Relaxed structures: Amm2 KNbO3(100) on P4mm BaTiO3(100)

2 cells of KNbO3(100) on 2 of BaTiO3(100), with [010] along [011]; the film is strained by +0.3% and −1.2% in the plane and +0.2% along its normal. The learned potential PET-MAD placed the film on the substrate, for up to three pairs of terminations. DFT then relaxed up to 6 Å on each side of the interface, with the rest of the substrate held and the rest of the film rigid, and the same atoms of each slab alone.

The interface (10 Ba, 10 K, 10 Nb, 60 O and 10 Ti atoms), relaxed in r2SCAN+rVV10:
100
Lattice="3.9762 4.0379 0 -3.9762 4.0379 0 0 0 53.76" pbc="T T F"
O -1.995 6.006 6.917
O 1.981 6.006 6.917
Ba 0.01 0.02 6.962
Ba 0.01 4.058 6.962
O -0.008 1.98 8.827
Ti -1.972 2.074 8.81
Ti 2.004 2.074 8.81
O -1.99 3.969 8.82
O 1.986 3.969 8.82
O -0.008 6.018 8.827
Ba 0.004 0.014 10.867
Ba 0.004 4.052 10.867
O -1.99 6.01 10.857
O 1.986 6.01 10.857
O 0 1.974 12.827
Ti -1.988 2.087 12.827
Ti 1.988 2.087 12.827
O -1.988 3.953 12.827
O 1.988 3.953 12.827
O 0 6.012 12.827
Ba 0 0.013 14.815
Ba 0 4.051 14.815
O -1.988 6.012 14.815
O 1.988 6.012 14.815
O 0 1.974 16.803
Ti -1.988 2.087 16.803
Ti 1.988 2.087 16.803
O -1.988 3.953 16.803
O 1.988 3.953 16.803
O 0 6.012 16.803
Ba 0 0.013 18.792
Ba 0 4.051 18.792
O -1.988 6.012 18.792
O 1.988 6.012 18.792
Ti 1.926 2.096 20.727
O 0.05 1.967 20.784
Ti -2.056 2.101 20.814
O -1.971 3.946 20.781
O 2.007 3.936 20.779
O 0.039 6.004 20.78
O -1.956 5.998 22.746
Ba -0.011 4.038 22.805
Ba 3.948 4.056 22.849
O 2.005 6.01 22.786
Ti 1.933 2.075 24.576
O 0.114 1.952 24.776
Ti -2.083 2.118 24.813
O -1.935 3.933 24.783
O 2.021 3.87 24.763
O 0.051 5.956 24.798
K 0.065 3.943 26.653
O 2.065 5.96 26.799
Nb 2.165 5.809 28.61
O 0.141 1.961 28.693
O 2.074 3.909 28.705
O -1.882 4.004 28.722
O 0.046 5.952 28.714
Nb -1.835 5.848 28.937
K 0.155 7.881 30.729
K 0.15 3.851 30.752
O -1.889 5.938 30.786
O 2.096 5.934 30.799
O 0.101 1.908 32.778
O -1.878 3.933 32.78
O 2.098 3.933 32.78
Nb -1.763 5.782 32.779
Nb 2.213 5.782 32.779
O 0.101 5.946 32.778
K 0.163 3.844 34.766
O -1.901 5.951 34.766
O 2.076 5.951 34.766
K 0.163 7.881 34.766
O 0.101 1.908 36.752
O -1.878 3.933 36.753
O 2.098 3.933 36.753
Nb -1.763 5.782 36.752
Nb 2.213 5.782 36.752
O 0.101 5.946 36.752
K 0.163 3.844 38.739
O -1.901 5.951 38.739
O 2.076 5.951 38.739
K 0.163 7.881 38.739
O 0.101 1.908 40.725
O -1.878 3.933 40.727
O 2.098 3.933 40.727
Nb -1.763 5.782 40.725
Nb 2.213 5.782 40.725
O 0.101 5.946 40.725
O -1.888 5.943 42.67
O 2.092 5.938 42.73
K 0.15 3.856 42.78
K 0.145 7.897 42.75
Nb 2.131 5.868 44.574
O 0.038 1.907 44.861
O -1.907 3.892 44.862
O 2.1 4.017 44.856
O 0.155 6.002 44.865
Nb -1.828 5.831 44.996
O -1.895 5.956 46.754
K 0.099 7.937 46.859

The strained slab of Amm2 KNbO3(100) alone (10 K, 10 Nb and 30 O atoms), relaxed in r2SCAN+rVV10:
50
Lattice="3.9762 4.0379 0 -3.9762 4.0379 0 0 0 33.6" pbc="T T F"
K 0.098 3.888 6.732
O 2.089 5.951 6.81
Nb 2.146 5.824 8.572
O 0.168 1.953 8.678
O 2.077 3.877 8.682
O -1.86 4.001 8.701
O 0.053 5.934 8.692
Nb -1.844 5.86 8.979
K 0.154 3.846 10.799
O -1.877 5.925 10.816
K 0.16 7.877 10.77
O 2.1 5.932 10.859
O 0.108 1.902 12.825
O -1.872 3.927 12.826
O 2.104 3.927 12.826
Nb -1.756 5.776 12.825
Nb 2.22 5.776 12.825
O 0.108 5.94 12.825
K 0.17 3.838 14.813
O -1.894 5.945 14.812
O 2.082 5.945 14.812
K 0.17 7.875 14.813
O 0.108 1.902 16.798
O -1.872 3.927 16.8
O 2.104 3.927 16.8
Nb -1.756 5.776 16.799
Nb 2.22 5.776 16.799
O 0.108 5.94 16.798
K 0.17 3.838 18.786
O -1.894 5.945 18.786
O 2.082 5.945 18.786
K 0.17 7.875 18.786
O 0.108 1.902 20.771
O -1.872 3.927 20.773
O 2.104 3.927 20.773
Nb -1.756 5.776 20.772
Nb 2.22 5.776 20.772
O 0.108 5.94 20.771
O -1.882 5.937 22.716
K 0.157 3.85 22.826
O 2.099 5.932 22.777
K 0.151 7.891 22.797
Nb 2.138 5.862 24.62
O 0.044 1.901 24.907
O -1.9 3.886 24.909
O 2.107 4.011 24.902
O 0.162 5.996 24.911
Nb -1.821 5.825 25.043
O -1.888 5.95 26.801
K 0.106 7.931 26.905

The interface (10 Ba, 10 K, 10 Nb, 60 O and 10 Ti atoms), relaxed in r2SCAN+rVV10:
100
Lattice="3.9762 4.0379 0 -3.9762 4.0379 0 0 0 53.76" pbc="T T F"
O 0.096 1.929 6.55
O 0.096 5.967 6.55
O -1.941 3.887 6.572
O 2.035 3.887 6.572
Ti -2.064 2.096 6.682
Ti 1.912 2.096 6.682
Ba -0.019 4.047 8.483
Ba 3.957 4.047 8.483
O -1.966 6.004 8.562
O 2.011 6.004 8.562
O 0.048 1.962 10.55
O 0.048 6 10.55
Ti -2.057 2.101 10.567
Ti 1.919 2.101 10.567
O -1.969 3.935 10.552
O 2.007 3.935 10.552
Ba 0 0.013 12.535
Ba 0 4.051 12.535
O -1.988 6.012 12.535
O 1.988 6.012 12.535
O 0 1.974 14.524
Ti -1.988 2.087 14.524
Ti 1.988 2.087 14.524
O -1.988 3.953 14.524
O 1.988 3.953 14.524
O 0 6.012 14.524
Ba 0 0.013 16.512
Ba 0 4.051 16.512
O -1.988 6.012 16.512
O 1.988 6.012 16.512
O 0 1.974 18.5
Ti -1.988 2.087 18.5
Ti 1.988 2.087 18.5
O -1.988 3.953 18.5
O 1.988 3.953 18.5
O 0 6.012 18.5
Ba -0.001 0.012 20.456
Ba -0.002 4.049 20.467
O -1.983 6.014 20.481
O 1.993 6.01 20.463
O 0.022 1.974 22.49
Ti -2.006 2.079 22.521
Ti 1.977 2.074 22.503
O -1.99 3.978 22.496
O 2.002 3.962 22.495
O 0.006 6.028 22.491
Ba -0.004 0.025 24.327
Ba 0.002 4.044 24.412
O -1.978 6.017 24.45
O 2.002 6.008 24.381
K -1.861 6.115 27.085
O 0.132 4.053 27.184
O 2.196 4.026 29.048
Nb 0.209 4.199 28.96
O 0.169 1.975 29.078
O -1.891 4.077 29.07
O 0.137 6.131 29.056
Nb -3.784 4.16 29.342
K -1.782 2.139 31.128
O -3.823 4.087 31.181
O 0.158 4.084 31.205
K -1.789 6.17 31.155
O 0.16 2.049 33.184
O -1.836 4.075 33.182
O 2.14 4.075 33.182
Nb -3.7 4.239 33.183
Nb 0.276 4.239 33.183
O 0.161 6.087 33.184
K -1.774 2.139 35.17
O -3.838 4.069 35.17
O 0.138 4.069 35.17
K -1.774 6.177 35.17
O 0.16 2.049 37.157
O -1.836 4.075 37.156
O 2.14 4.075 37.156
Nb -3.7 4.239 37.156
Nb 0.276 4.239 37.156
O 0.161 6.087 37.157
K -1.774 2.139 39.143
O -3.838 4.069 39.143
O 0.138 4.069 39.143
K -1.774 6.177 39.143
O 0.16 2.049 41.131
O -1.836 4.075 41.129
O 2.14 4.075 41.129
Nb -3.7 4.239 41.13
Nb 0.276 4.239 41.13
O 0.161 6.087 41.131
O -3.826 4.077 43.074
O 0.155 4.082 43.134
K -1.793 2.123 43.154
K -1.787 6.165 43.184
Nb 0.194 4.152 44.978
O 0.132 2.09 45.266
O -1.782 4.019 45.269
O 2.077 4.076 45.265
O 0.163 6.003 45.26
Nb -3.765 4.19 45.4
O -3.832 4.064 47.158
K -1.838 2.084 47.263
